Relaxed structures from a DFT study of these cases:
- Fe on In's site with added H near the interface of amorphous Al2O3 on bixbyite In2O3(001)
- Fe on In's site near the interface of amorphous Al2O3 on bixbyite In2O3(001)

They can include metastable forms and reference structures, such as a clean host or a free molecule. Learned potentials proposed many of the starting structures, and made any amorphous part.

A periodic cell (Al44FeHIn47O138, charge +1, net moment 5 μB), relaxed in r2SCAN:
231
Lattice="10.1571 0 0 0 10.1571 0 0 0 26.5713" pbc="T T T"
O 6.478 4.028 0.125
O 1.956 4.529 0.269
O 3.867 9.479 0.348
In 2.667 7.776 0.938
In 7.867 2.699 1.108
In 0.073 4.97 1.067
In 7.585 7.76 1.125
In 0.201 9.837 1.052
In 5.279 0.583 1.24
In 2.694 2.794 1.224
In 5.331 5.436 1.245
O 9.306 1.249 2.093
O 1.18 6.444 2.141
O 6.297 9.105 2.125
O 4.184 4.045 2.234
O 3.989 6.8 2.329
O 1.703 9.178 2.411
O 3.647 1.348 2.546
O 8.727 4.144 2.481
O 6.774 6.349 2.517
O 9.055 8.667 2.461
O 6.489 1.752 2.623
O 1.36 3.637 2.677
In 7.813 0.133 3.307
In 2.634 5.256 3.303
In 0.462 7.777 3.638
In 5.494 7.776 3.647
In 9.958 2.69 3.67
In 4.897 2.688 3.756
In 2.638 0.173 3.982
In 7.772 5.241 4.047
O 1.328 1.731 4.847
O 6.416 3.702 4.822
O 9.086 6.827 4.801
O 3.984 8.743 4.751
O 6.767 9.216 4.844
O 8.72 1.289 4.866
O 3.625 4.154 4.917
O 1.709 6.365 4.884
O 6.291 6.46 5.231
O 1.226 9.13 5.211
O 4.07 1.359 5.285
O 9.19 4.049 5.268
In 0.131 0.528 6.212
In 2.662 2.727 6.236
In 7.748 2.712 6.21
In 5.179 4.926 6.223
In 0.138 5.605 6.215
In 2.653 7.795 6.199
In 7.727 7.807 6.181
In 5.206 9.986 6.188
O 6.308 1.385 7.181
O 4.067 6.459 7.203
O 9.152 9.159 7.159
O 1.239 4.077 7.262
O 6.75 4.145 7.54
O 8.709 6.403 7.548
O 3.617 9.23 7.535
O 1.681 1.314 7.607
O 6.392 8.774 7.617
O 9.082 1.76 7.652
O 3.978 3.693 7.71
O 1.316 6.843 7.651
In 7.724 0.194 8.391
In 2.638 5.267 8.457
In 4.843 7.821 8.726
In 9.935 7.853 8.709
In 0.453 2.73 8.776
In 5.555 2.725 8.767
In 7.706 5.29 9.031
In 2.667 0.19 9.095
O 9.095 3.781 9.831
O 6.404 6.858 9.825
O 6.797 1.323 9.946
O 3.995 1.76 9.925
O 1.31 8.792 9.882
O 8.708 9.244 9.93
O 3.624 6.389 9.956
O 1.564 4.241 10.13
O 6.373 4.088 10.306
O 9.202 6.493 10.299
O 4.076 9.171 10.308
O 1.223 1.411 10.382
Fe 0 5.082 11.051
In 5.192 0.56 11.312
In 2.664 2.706 11.329
In 7.827 2.766 11.265
In 5.244 5.619 11.257
In 2.664 7.813 11.262
In 7.702 7.835 11.266
In 0.109 10.004 11.31
O 4.092 4.058 12.14
O 6.266 9.153 12.232
O 1.179 6.275 12.28
O 9.16 1.397 12.398
O 9.042 4.247 12.502
O 6.438 1.868 12.614
O 6.827 6.343 12.566
O 9.09 8.774 12.635
H 0.76 4.068 12.725
O 4.043 6.912 12.653
O 1.673 9.129 12.654
O 3.608 1.306 12.828
O 1.472 3.493 13.055
In 7.641 0.132 13.441
In 2.804 5.335 13.392
In 0.398 7.676 13.764
In 4.918 2.722 13.855
In 5.54 7.727 13.935
In 9.919 2.566 14.057
In 7.925 5.287 14.086
In 2.58 0.008 14.274
O 3.893 4.282 14.801
O 8.932 6.952 14.847
O 7.003 8.929 14.881
O 6.743 3.536 15.05
O 4.173 9.002 14.993
O 1.069 1.3 15.107
O 8.671 1.095 15.219
O 5.807 1.192 15.161
O 6.165 6.118 15.211
O 2.132 6.249 15.219
O 9.342 4.136 15.299
O 1.122 8.823 15.435
Al 7.228 1.967 15.796
Al 8.008 8.02 15.949
Al 0.027 0.078 16.134
Al 4.789 0.099 16.085
O 3.362 1.137 16.242
Al 6.049 4.715 16.226
Al 3.068 4.878 16.28
O 1.608 3.81 16.37
Al 0.062 4.727 16.708
Al 1.67 7.267 16.651
Al 1.935 2.042 16.752
O 9.145 9.004 16.931
O 4.655 4.053 17.105
O 0.119 6.453 17.178
O 7.061 7.556 17.348
O 7.477 4.835 17.373
O 0.648 1.027 17.549
O 7.286 2.031 17.55
O 2.854 6.081 17.613
O 5.591 9.861 17.572
O 1.464 8.464 18.012
O 9.775 3.881 18.291
Al 8.002 3.433 18.414
Al 7.592 6.274 18.399
Al 9.874 8.088 18.381
O 2.463 2.76 18.453
Al 4.19 3.177 18.558
Al 5.86 8.257 18.576
Al 6.509 0.779 18.721
O 4.141 7.963 18.954
Al 0.756 0.671 19.297
Al 2.605 8.69 19.341
O 5.012 1.78 19.369
Al 1.102 3.56 19.353
Al 3.356 6.191 19.384
O 6.212 6.565 19.395
O 8.906 6.907 19.445
O 4.29 4.544 19.649
O 6.819 9.373 19.598
O 9.743 9.497 19.616
O 6.936 3.89 19.714
O 2.463 0.241 19.757
O 7.719 1.423 20.023
O 0.308 2.169 20.172
O 1.881 4.858 20.242
O 2.106 7.3 20.287
Al 5.945 5.298 20.599
Al 8.235 9.81 20.663
Al 3.941 0.993 20.773
Al 6.502 2.547 20.914
O 4.294 6.248 21.207
Al 8.571 6.761 21.257
Al 3.699 4.223 21.418
O 3.106 2.461 21.504
Al 9.279 2.254 21.574
Al 1.666 6.148 21.634
O 5.547 1.207 21.728
O 7.312 5.657 21.736
O 5.456 3.925 21.783
O 7.902 8.35 21.796
O 3.745 9.484 21.77
O 9.176 0.521 22.012
O 10.058 6.1 22
O 7.769 2.932 22.102
Al 3.996 7.705 22.19
O 0.16 3.379 22.506
O 2.505 4.665 22.686
Al 1.84 2.849 22.819
O 1.497 0.966 22.942
O 2.402 7.342 22.854
Al 6.944 4.222 23.085
Al 2.939 10.144 23.198
Al 6.948 8.283 23.341
Al 0.01 0.069 23.4
Al 9.961 4.944 23.404
Al 5.736 1.177 23.475
O 5.224 7.728 23.486
O 0.113 8.564 23.95
O 6.906 10.012 23.976
O 4.112 0.918 24.118
O 6.171 2.721 24.162
O 8.436 4.658 24.171
O 6.125 5.378 24.169
O 7.953 7.364 24.436
Al 1.757 7.7 24.53
O 1.666 3.15 24.602
O 0.857 5.872 24.56
O 2.497 9.348 24.655
O 9.495 1.055 24.777
Al 4.835 6.359 24.883
Al 2.331 4.873 25.152
O 4.112 4.588 25.311
Al 7.492 5.785 25.26
Al 7.926 0.353 25.37
O 3.136 6.812 25.443
Al 9.451 7.767 25.391
Al 0.468 2.254 25.568
Al 5.273 3.272 25.569
Al 3.228 0.475 25.744
O 6.021 6.737 26.285
O 0.876 8.075 26.325
O 8.611 9.147 26.301
O 4.221 2.013 26.43
O 1.591 1.173 26.525
O 6.947 1.172 26.519
O 8.79 6.337 26.544
O 9.592 3.227 26.559

A periodic cell (Al44FeHIn47O138, charge -1, net moment 3 μB), relaxed in r2SCAN:
231
Lattice="10.1571 0 0 0 10.1571 0 0 0 26.5713" pbc="T T T"
O 6.497 4.049 0.09
O 1.953 4.51 0.242
O 3.881 9.473 0.327
In 2.671 7.773 0.943
In 7.874 2.702 1.107
In 0.087 4.963 1.079
In 7.606 7.761 1.137
In 0.209 9.837 1.057
In 5.286 0.577 1.242
In 2.706 2.795 1.228
In 5.354 5.442 1.256
O 9.314 1.253 2.075
O 1.201 6.449 2.123
O 6.311 9.105 2.117
O 4.204 4.037 2.212
O 4.008 6.8 2.317
O 9.076 8.67 2.448
O 1.723 9.179 2.391
O 3.662 1.347 2.53
O 8.736 4.144 2.465
O 6.798 6.348 2.51
O 6.504 1.755 2.604
O 1.367 3.651 2.661
In 7.829 0.136 3.318
In 2.659 5.258 3.312
In 0.482 7.775 3.643
In 9.978 2.688 3.676
In 5.514 7.775 3.662
In 4.921 2.689 3.759
In 2.661 0.171 3.984
In 7.798 5.241 4.053
O 4 8.745 4.743
O 1.355 1.727 4.826
O 6.449 3.694 4.816
O 9.107 6.828 4.786
O 6.788 9.211 4.84
O 8.745 1.288 4.86
O 3.659 4.154 4.898
O 1.73 6.371 4.87
O 9.218 4.048 5.249
O 6.321 6.456 5.221
O 1.246 9.131 5.195
O 4.098 1.354 5.269
In 0.158 0.522 6.219
In 2.69 2.723 6.23
In 7.782 2.717 6.226
In 5.226 4.918 6.231
In 0.162 5.603 6.219
In 2.674 7.799 6.204
In 7.755 7.801 6.196
In 5.233 9.99 6.202
O 6.339 1.386 7.183
O 1.272 4.07 7.226
O 4.106 6.462 7.184
O 9.18 9.153 7.163
O 8.735 6.385 7.531
O 3.645 9.228 7.533
O 1.715 1.305 7.589
O 9.117 1.76 7.647
O 6.805 4.149 7.553
O 1.345 6.845 7.638
O 6.419 8.775 7.618
O 4.037 3.681 7.672
In 7.755 0.197 8.404
In 2.699 5.262 8.418
In 4.872 7.815 8.735
In 9.948 7.834 8.727
In 0.494 2.721 8.78
In 5.594 2.731 8.78
In 2.686 0.181 9.096
In 7.774 5.277 9.078
O 6.409 6.841 9.829
O 4.036 1.742 9.923
O 9.199 3.807 9.885
O 1.332 8.78 9.881
O 8.719 9.254 9.939
O 6.838 1.337 9.956
O 1.775 4.131 10.02
O 3.648 6.391 9.954
O 6.399 4.082 10.317
O 9.161 6.532 10.294
O 4.099 9.169 10.313
O 1.254 1.377 10.375
Fe 0.345 5.242 10.757
In 5.231 0.554 11.302
In 2.693 2.664 11.335
In 7.867 2.778 11.301
In 5.256 5.609 11.263
In 2.689 7.823 11.27
In 7.713 7.807 11.269
In 0.116 9.986 11.306
O 4.112 4.04 12.163
O 1.231 6.33 12.245
O 6.269 9.132 12.235
O 9.178 1.32 12.398
H 0.653 4.021 12.474
O 6.43 1.824 12.633
O 6.797 6.36 12.604
O 9.091 8.734 12.648
O 4.031 6.893 12.676
O 1.672 9.133 12.669
O 8.768 4.003 12.773
O 3.599 1.303 12.855
O 1.372 3.538 12.942
In 7.66 0.112 13.421
In 2.762 5.306 13.364
In 0.39 7.658 13.753
In 4.923 2.726 13.851
In 5.523 7.735 13.927
In 9.851 2.629 14.047
In 7.87 5.273 14.137
In 2.549 0.028 14.273
O 3.8 4.242 14.802
O 8.922 6.938 14.882
O 6.987 8.936 14.887
O 4.139 9.006 15.016
O 1.043 1.353 15.111
O 6.675 3.536 15.11
O 8.649 1.089 15.24
O 5.774 1.199 15.205
O 2.086 6.26 15.219
O 6.101 6.128 15.253
O 9.274 4.107 15.448
O 1.086 8.845 15.44
Al 7.208 1.969 15.806
Al 7.997 8.033 15.949
Al 4.751 0.106 16.101
Al 10.137 0.116 16.116
O 3.325 1.135 16.295
Al 6.009 4.725 16.259
Al 3.03 4.905 16.271
O 1.584 3.842 16.434
Al 1.649 7.309 16.633
Al 1.895 2.057 16.741
Al 0.044 4.754 16.76
O 9.126 9.02 16.941
O 4.605 4.07 17.116
O 0.11 6.488 17.223
O 7.429 4.857 17.411
O 7.048 7.58 17.36
O 0.607 1.049 17.55
O 7.278 2.035 17.571
O 2.843 6.117 17.608
O 5.561 9.869 17.592
O 1.456 8.495 18.015
Al 7.981 3.454 18.413
O 9.746 3.923 18.355
Al 7.574 6.301 18.408
Al 9.865 8.095 18.372
O 2.433 2.748 18.483
Al 4.153 3.175 18.555
Al 5.842 8.272 18.577
Al 6.497 0.786 18.724
O 4.13 7.973 18.977
Al 0.744 0.673 19.284
Al 2.588 8.696 19.345
O 4.996 1.79 19.378
Al 1.081 3.559 19.37
Al 3.342 6.201 19.375
O 6.194 6.576 19.406
O 8.886 6.925 19.456
O 4.272 4.548 19.647
O 6.805 9.379 19.606
O 9.733 9.499 19.623
O 6.914 3.881 19.724
O 2.448 0.246 19.766
O 7.706 1.417 20.045
O 0.294 2.159 20.18
O 1.869 4.858 20.253
O 2.085 7.301 20.282
Al 5.93 5.292 20.594
Al 8.225 9.808 20.665
Al 3.923 0.998 20.77
Al 6.479 2.546 20.917
O 4.274 6.246 21.211
Al 8.556 6.762 21.259
Al 3.679 4.233 21.413
O 3.092 2.466 21.502
Al 9.252 2.246 21.565
Al 1.652 6.153 21.635
O 5.528 1.206 21.732
O 7.3 5.652 21.729
O 5.434 3.927 21.783
O 7.888 8.349 21.799
O 3.734 9.482 21.765
O 9.16 0.517 22.019
O 10.043 6.098 21.997
O 7.749 2.929 22.104
Al 3.984 7.706 22.19
O 0.14 3.376 22.493
O 2.487 4.668 22.687
Al 1.821 2.845 22.807
O 2.387 7.349 22.848
O 1.488 0.96 22.926
Al 6.931 4.223 23.082
Al 2.93 10.141 23.194
Al 6.939 8.281 23.347
Al 0.004 0.067 23.399
Al 9.947 4.939 23.401
Al 5.729 1.177 23.477
O 5.215 7.734 23.479
O 0.102 8.561 23.939
O 6.901 10.013 23.974
O 4.104 0.914 24.11
O 6.16 2.724 24.153
O 8.423 4.654 24.164
O 6.118 5.387 24.152
O 7.946 7.355 24.428
O 0.849 5.864 24.546
Al 1.748 7.699 24.536
O 1.657 3.142 24.582
O 2.489 9.348 24.649
O 9.495 1.057 24.77
Al 4.827 6.348 24.882
Al 2.327 4.867 25.132
O 4.107 4.577 25.279
Al 7.477 5.773 25.271
Al 7.928 0.355 25.369
O 3.131 6.801 25.422
Al 9.442 7.761 25.386
Al 0.472 2.253 25.569
Al 5.273 3.273 25.568
Al 3.229 0.476 25.742
O 6.013 6.734 26.271
O 0.877 8.061 26.302
O 8.61 9.146 26.288
O 4.226 2.012 26.417
O 1.6 1.172 26.509
O 6.943 1.186 26.499
O 9.59 3.232 26.54
O 8.788 6.336 26.534

A periodic cell (Al44FeHIn47O138, charge +2, net moment 4 μB), relaxed in r2SCAN:
231
Lattice="10.1571 0 0 0 10.1571 0 0 0 26.5713" pbc="T T T"
O 6.681 4.107 0.06
O 2.105 4.534 0.157
O 3.881 9.344 0.325
In 0.168 4.944 0.992
In 2.615 7.721 0.97
In 0.198 9.79 1.061
In 7.94 2.704 1.161
In 2.736 2.764 1.174
In 5.286 5.395 1.164
In 7.606 7.709 1.166
In 5.247 0.498 1.29
O 9.31 1.222 2.08
O 1.193 6.404 2.123
O 6.316 9.072 2.13
O 4.235 3.978 2.202
O 3.981 6.745 2.306
O 1.702 9.135 2.415
O 3.649 1.303 2.547
O 8.8 4.15 2.479
O 6.742 6.287 2.491
O 9.07 8.636 2.466
O 6.508 1.719 2.591
O 1.392 3.614 2.594
In 7.83 0.112 3.327
In 2.662 5.212 3.301
In 5.497 7.724 3.648
In 10.001 2.69 3.67
In 0.476 7.74 3.655
In 4.92 2.654 3.757
In 2.646 0.146 3.994
In 7.787 5.218 4.034
O 3.996 8.712 4.736
O 1.351 1.725 4.835
O 6.439 3.674 4.81
O 9.094 6.804 4.795
O 6.776 9.188 4.836
O 8.749 1.281 4.853
O 3.648 4.125 4.897
O 1.724 6.339 4.868
O 6.311 6.434 5.221
O 1.24 9.114 5.21
O 4.085 1.334 5.279
O 9.215 4.033 5.26
In 0.149 0.517 6.217
In 2.684 2.71 6.243
In 7.771 2.7 6.212
In 5.2 4.907 6.223
In 0.151 5.587 6.223
In 2.67 7.774 6.201
In 7.742 7.788 6.185
In 5.224 9.967 6.189
O 6.326 1.373 7.171
O 4.087 6.444 7.197
O 9.165 9.147 7.152
O 1.263 4.064 7.263
O 6.774 4.136 7.535
O 8.727 6.392 7.547
O 3.632 9.219 7.528
O 1.698 1.304 7.6
O 9.104 1.752 7.648
O 1.332 6.83 7.644
O 6.408 8.761 7.61
O 4.001 3.683 7.698
In 7.739 0.185 8.389
In 2.659 5.259 8.461
In 4.858 7.815 8.728
In 9.954 7.846 8.709
In 0.469 2.726 8.781
In 5.576 2.719 8.765
In 7.722 5.286 9.036
In 2.687 0.191 9.094
O 9.114 3.782 9.838
O 6.424 6.859 9.824
O 6.815 1.324 9.937
O 4.008 1.773 9.93
O 1.327 8.793 9.873
O 8.726 9.24 9.925
O 3.643 6.388 9.957
O 1.582 4.242 10.136
O 6.384 4.09 10.306
O 9.223 6.488 10.302
O 4.091 9.176 10.302
O 1.244 1.415 10.379
Fe 0.02 5.082 11.066
In 5.205 0.568 11.307
In 2.674 2.722 11.338
In 7.845 2.771 11.262
In 5.269 5.63 11.264
In 2.675 7.82 11.259
In 7.72 7.837 11.268
In 0.124 10.009 11.303
O 4.106 4.08 12.168
O 6.283 9.165 12.222
O 1.2 6.281 12.29
O 9.185 1.412 12.392
O 9.066 4.251 12.525
O 6.451 1.876 12.598
O 6.847 6.351 12.571
O 9.105 8.783 12.633
O 1.685 9.143 12.648
O 4.061 6.939 12.652
O 3.61 1.339 12.835
H 0.828 4.142 12.777
O 1.514 3.53 13.094
In 7.665 0.155 13.423
In 2.841 5.373 13.422
In 4.937 2.768 13.825
In 0.412 7.692 13.767
In 5.542 7.772 13.928
In 9.925 2.607 14.053
In 7.949 5.312 14.106
In 2.559 0.049 14.268
O 4.029 4.411 14.85
O 8.954 6.974 14.87
O 7.001 8.975 14.864
O 6.755 3.581 15.012
O 4.168 9.068 14.991
O 1.067 1.346 15.127
O 8.668 1.129 15.207
O 5.795 1.269 15.15
O 6.209 6.195 15.226
O 2.116 6.278 15.227
O 9.364 4.155 15.344
O 1.122 8.864 15.428
Al 7.235 2.016 15.785
Al 7.981 8.04 15.925
Al 0.011 0.112 16.137
Al 4.767 0.19 16.063
Al 5.969 4.736 16.154
O 3.347 1.204 16.298
Al 3.102 4.947 16.309
O 1.651 3.875 16.411
Al 1.699 7.333 16.647
Al 0.087 4.763 16.748
Al 1.909 2.091 16.791
O 9.118 9.022 16.911
O 4.641 4.079 17.157
O 0.175 6.487 17.233
O 7.429 4.863 17.333
O 7.018 7.62 17.34
O 7.301 2.09 17.542
O 5.635 9.973 17.513
O 0.6 1.077 17.562
O 3.02 6.231 17.581
O 1.412 8.544 17.981
Al 9.821 8.082 18.342
Al 7.987 3.504 18.401
O 9.774 3.945 18.352
Al 7.419 6.28 18.363
O 2.402 2.806 18.525
Al 5.85 8.417 18.472
Al 4.134 3.215 18.596
Al 6.512 0.856 18.703
O 4.16 8.209 18.936
O 5.916 6.491 19.23
Al 0.696 0.69 19.304
Al 3.773 6.404 19.289
Al 2.549 8.741 19.289
O 4.986 1.818 19.379
O 8.736 6.915 19.415
Al 1.065 3.567 19.476
O 6.804 9.413 19.57
O 9.707 9.484 19.624
O 6.893 3.941 19.701
O 4.17 4.572 19.709
O 2.398 0.265 19.773
O 7.684 1.451 20.018
O 2.163 7.231 20.106
O 0.246 2.164 20.223
O 1.78 4.694 20.642
Al 5.861 5.281 20.604
Al 8.199 9.854 20.65
Al 3.904 0.991 20.763
Al 6.473 2.561 20.896
O 4.353 6.341 21.193
Al 8.455 6.79 21.226
Al 1.503 6.292 21.438
O 3.059 2.405 21.531
Al 3.584 4.198 21.485
Al 9.276 2.282 21.649
O 5.53 1.192 21.712
O 7.175 5.733 21.746
O 5.402 3.913 21.776
O 7.86 8.39 21.784
O 3.698 9.475 21.76
O 9.945 6.133 21.949
O 9.114 0.54 22.04
O 7.753 3.003 22.067
Al 3.95 7.722 22.179
O 0.177 3.369 22.623
O 2.31 7.287 22.732
Al 1.872 2.778 22.924
O 1.447 0.905 22.972
Al 6.822 4.206 23.078
O 2.795 4.443 23.074
Al 2.899 10.113 23.193
Al 6.961 8.315 23.335
Al 10.109 0.033 23.406
Al 5.692 1.147 23.449
Al 9.866 4.958 23.382
O 5.213 7.813 23.474
O 0.049 8.52 23.945
O 6.885 10.017 23.995
O 4.085 0.857 24.129
O 6.164 2.689 24.124
O 8.305 4.689 24.127
O 5.902 5.323 24.249
O 0.84 5.794 24.495
O 7.856 7.313 24.453
Al 1.703 7.581 24.472
O 2.516 9.213 24.612
O 1.727 2.975 24.699
O 9.467 1.018 24.8
Al 2.456 4.761 24.941
Al 4.898 6.656 24.858
O 3.169 6.644 25.244
Al 7.883 0.381 25.389
Al 7.414 5.681 25.362
Al 9.38 7.745 25.389
Al 0.484 2.153 25.597
O 4.278 4.364 25.593
Al 3.219 0.353 25.741
Al 5.518 2.996 25.724
O 6.007 6.791 26.3
O 0.865 7.986 26.288
O 8.558 9.154 26.317
O 6.858 1.345 26.422
O 1.594 1.046 26.546
O 4.254 1.868 26.472
O 8.78 6.31 26.538
O 9.654 3.2 26.558

A periodic cell (Al44FeHIn47O138, net moment 4 μB), relaxed in r2SCAN:
231
Lattice="10.1571 0 0 0 10.1571 0 0 0 26.5713" pbc="T T T"
O 6.478 4.027 0.119
O 1.95 4.517 0.255
O 3.868 9.473 0.343
In 2.665 7.769 0.942
In 7.865 2.694 1.111
In 0.075 4.961 1.073
In 7.59 7.755 1.131
In 0.201 9.832 1.056
In 5.278 0.576 1.243
In 2.695 2.791 1.226
In 5.335 5.433 1.25
O 9.305 1.244 2.085
O 1.186 6.44 2.134
O 6.298 9.099 2.122
O 4.186 4.038 2.227
O 3.993 6.795 2.326
O 1.707 9.173 2.405
O 3.647 1.343 2.541
O 8.726 4.139 2.474
O 6.779 6.343 2.515
O 9.061 8.663 2.457
O 6.489 1.746 2.617
O 1.356 3.638 2.67
In 7.815 0.128 3.314
In 2.639 5.25 3.312
In 0.466 7.768 3.644
In 9.962 2.682 3.676
In 5.5 7.769 3.658
In 4.901 2.683 3.761
In 2.644 0.164 3.987
In 7.777 5.234 4.053
O 3.985 8.734 4.749
O 1.334 1.719 4.836
O 6.425 3.692 4.818
O 9.088 6.82 4.792
O 6.771 9.205 4.842
O 8.725 1.283 4.859
O 3.635 4.145 4.908
O 1.711 6.362 4.879
O 6.297 6.451 5.227
O 1.231 9.122 5.205
O 4.077 1.347 5.277
O 9.196 4.043 5.257
In 0.138 0.514 6.22
In 2.667 2.717 6.237
In 7.759 2.71 6.222
In 5.193 4.916 6.235
In 0.14 5.597 6.224
In 2.653 7.787 6.212
In 7.734 7.795 6.194
In 5.211 9.979 6.2
O 6.317 1.38 7.175
O 1.248 4.063 7.235
O 4.072 6.45 7.195
O 9.16 9.139 7.16
O 6.769 4.144 7.542
O 8.711 6.382 7.534
O 3.621 9.223 7.534
O 1.693 1.3 7.596
O 9.098 1.743 7.633
O 6.394 8.769 7.614
O 3.998 3.679 7.689
O 1.318 6.831 7.651
In 7.733 0.19 8.397
In 2.651 5.248 8.456
In 4.844 7.811 8.737
In 9.927 7.825 8.736
In 0.466 2.719 8.781
In 5.567 2.724 8.776
In 2.668 0.181 9.105
In 7.74 5.276 9.064
O 9.086 3.725 9.815
O 6.397 6.85 9.818
O 6.795 1.316 9.944
O 4.008 1.75 9.922
O 1.314 8.78 9.876
O 8.712 9.256 9.929
O 3.625 6.386 9.954
O 1.645 4.167 10.071
O 6.364 4.083 10.304
O 9.162 6.506 10.304
O 4.076 9.164 10.312
O 1.24 1.391 10.379
Fe 0.075 5.054 10.993
In 5.2 0.551 11.312
In 2.679 2.704 11.327
In 7.83 2.764 11.278
In 5.251 5.622 11.257
In 2.658 7.808 11.274
In 7.714 7.817 11.263
In 0.113 9.998 11.306
O 4.111 4.058 12.158
O 6.275 9.145 12.229
O 1.245 6.338 12.293
O 9.168 1.359 12.392
O 6.434 1.843 12.622
O 8.94 4.138 12.581
O 6.819 6.35 12.578
O 9.093 8.762 12.638
H 0.783 4.146 12.659
O 4.062 6.92 12.656
O 1.676 9.163 12.655
O 3.609 1.318 12.836
O 1.46 3.54 13.028
In 7.659 0.124 13.426
In 2.816 5.351 13.394
In 4.926 2.735 13.847
In 0.403 7.684 13.752
In 5.546 7.74 13.927
In 9.893 2.617 14.011
In 7.925 5.282 14.083
In 2.569 0.032 14.271
O 3.9 4.3 14.814
O 8.939 6.952 14.855
O 7.001 8.945 14.885
O 4.165 9.016 14.996
O 1.057 1.344 15.098
O 6.732 3.545 15.061
O 8.668 1.104 15.218
O 5.793 1.213 15.186
O 6.17 6.142 15.229
O 2.144 6.264 15.239
O 9.329 4.134 15.351
O 1.114 8.844 15.435
Al 7.229 1.976 15.794
Al 8.006 8.024 15.94
Al 0.003 0.11 16.111
Al 4.776 0.112 16.088
Al 6.035 4.727 16.218
O 3.346 1.144 16.263
Al 3.068 4.906 16.285
O 1.614 3.838 16.398
Al 1.672 7.297 16.645
Al 1.917 2.059 16.735
Al 0.066 4.748 16.72
O 9.14 9.017 16.925
O 4.65 4.069 17.117
O 0.125 6.477 17.195
O 7.459 4.851 17.382
O 7.061 7.579 17.355
O 0.632 1.045 17.541
O 7.293 2.038 17.556
O 2.861 6.105 17.628
O 5.579 9.874 17.58
O 1.464 8.486 18.017
O 9.769 3.908 18.311
Al 7.997 3.454 18.404
Al 7.582 6.29 18.396
Al 9.87 8.096 18.366
O 2.454 2.759 18.465
Al 4.178 3.182 18.555
Al 5.856 8.274 18.573
Al 6.511 0.789 18.718
O 4.143 7.981 18.975
Al 0.752 0.676 19.281
Al 2.597 8.697 19.347
O 5.012 1.792 19.377
Al 1.096 3.563 19.357
Al 3.372 6.209 19.385
O 6.202 6.571 19.396
O 8.897 6.918 19.445
O 6.816 9.382 19.6
O 9.74 9.502 19.614
O 6.934 3.889 19.717
O 4.285 4.548 19.652
O 2.457 0.248 19.763
O 7.718 1.422 20.037
O 0.302 2.167 20.17
O 1.879 4.848 20.265
O 2.104 7.3 20.287
Al 5.941 5.294 20.594
Al 8.235 9.811 20.66
Al 3.934 0.998 20.77
Al 6.491 2.547 20.912
O 4.289 6.251 21.21
Al 8.564 6.762 21.251
Al 3.686 4.228 21.416
O 3.1 2.462 21.508
Al 9.263 2.25 21.561
Al 1.66 6.15 21.633
O 5.538 1.207 21.731
O 7.306 5.657 21.733
O 5.446 3.926 21.783
O 7.897 8.35 21.796
O 3.74 9.484 21.771
O 9.17 0.519 22.015
O 10.05 6.101 21.997
O 7.758 2.93 22.104
Al 3.99 7.708 22.191
O 0.149 3.377 22.498
O 2.502 4.665 22.701
Al 1.829 2.846 22.814
O 1.492 0.963 22.939
O 2.396 7.343 22.854
Al 6.935 4.222 23.081
Al 2.935 10.144 23.198
Al 6.944 8.281 23.34
Al 0.005 0.068 23.399
Al 9.952 4.941 23.399
Al 5.732 1.177 23.476
O 5.219 7.729 23.485
O 0.107 8.563 23.948
O 6.902 10.011 23.976
O 4.109 0.914 24.119
O 6.164 2.721 24.162
O 8.429 4.657 24.167
O 6.12 5.38 24.164
O 7.948 7.361 24.433
Al 1.753 7.698 24.532
O 1.658 3.142 24.595
O 0.849 5.868 24.555
O 2.492 9.346 24.654
O 9.491 1.051 24.777
Al 4.829 6.354 24.883
Al 2.326 4.864 25.137
O 4.108 4.582 25.304
Al 7.486 5.782 25.261
Al 7.924 0.35 25.371
O 3.133 6.807 25.438
Al 9.447 7.763 25.389
Al 0.466 2.249 25.57
Al 5.269 3.269 25.571
Al 3.226 0.471 25.745
O 6.017 6.732 26.282
O 0.874 8.068 26.319
O 8.608 9.142 26.299
O 4.218 2.009 26.428
O 1.59 1.169 26.522
O 6.941 1.171 26.514
O 8.787 6.334 26.541
O 9.586 3.224 26.552
